Relaxed crystal structures

Cs6K3AlSb4 (P63/mmc), relaxed in r2SCAN+rVV10:
{"group": "P6_3/mmc", "cell": {"a": 10.948, "c": 11.463}, "sites": [["Cs", "12k", 0.2094, 0.4188, 0.5426], ["K", "6h", 0.1193, 0.2386, 0.25], ["Al", "2c", "1/3", "2/3", 0.25], ["Sb", "2a", 0, 0, 0], ["Sb", "6h", 0.4731, 0.9462, 0.25]]}

Ba3AlSb3 (Cmce), relaxed in r2SCAN+rVV10:
{"group": "Cmce", "cell": {"a": 21.16, "b": 7.212, "c": 14.128}, "sites": [["Ba", "8f", 0, 0.1845, 0.1483], ["Ba", "16g", 0.1744, 0.1941, 0.8707], ["Al", "8d", 0.415, 0, 0], ["Sb", "8f", 0, 0.2049, 0.3989], ["Sb", "16g", 0.1589, 0.1996, 0.6197]]}

Na3Ca3AlSb4 (P63mc), relaxed in r2SCAN+rVV10:
{"group": "P6_3mc", "cell": {"a": 9.974, "c": 7.578}, "sites": [["Na", "6c", 0.1409, 0.8591, 0], ["Ca", "6c", 0.4791, 0.5209, 0.3227], ["Al", "2b", "1/3", "2/3", 0.6973], ["Sb", "2b", "1/3", "2/3", 0.0556], ["Sb", "6c", 0.1874, 0.8126, 0.5913]]}

KAlSb4 (Pnma), relaxed in r2SCAN+rVV10:
{"group": "Pnma", "cell": {"a": 10.4, "b": 4.229, "c": 17.908}, "sites": [["K", "4c", 0.1797, 0.25, 0.0661], ["Al", "4c", 0.315, 0.25, 0.8689], ["Sb", "4c", 0.0344, 0.25, 0.5504], ["Sb", "4c", 0.3333, 0.25, 0.4005], ["Sb", "4c", 0.3818, 0.25, 0.7244], ["Sb", "4c", 0.4353, 0.25, 0.253]]}

K7Al2Sb5 (P21/m), relaxed in r2SCAN+rVV10:
{"group": "P2_1/m", "cell": {"a": 8.046, "b": 14.593, "c": 8.938, "beta": 117.07}, "sites": [["K", "2e", 0.0573, 0.25, 0.2782], ["K", "2e", 0.2501, 0.25, 0.8631], ["K", "2e", 0.6015, 0.25, 0.3986], ["K", "4f", 0.2845, 0.5746, 0.8717], ["K", "4f", 0.4082, 0.0755, 0.5873], ["Al", "4f", 0.0797, 0.5849, 0.1583], ["Sb", "2e", 0.7298, 0.25, 0.8353], ["Sb", "4f", 0.0349, 0.5907, 0.4466], ["Sb", "4f", 0.2476, 0.0748, 0.14]]}
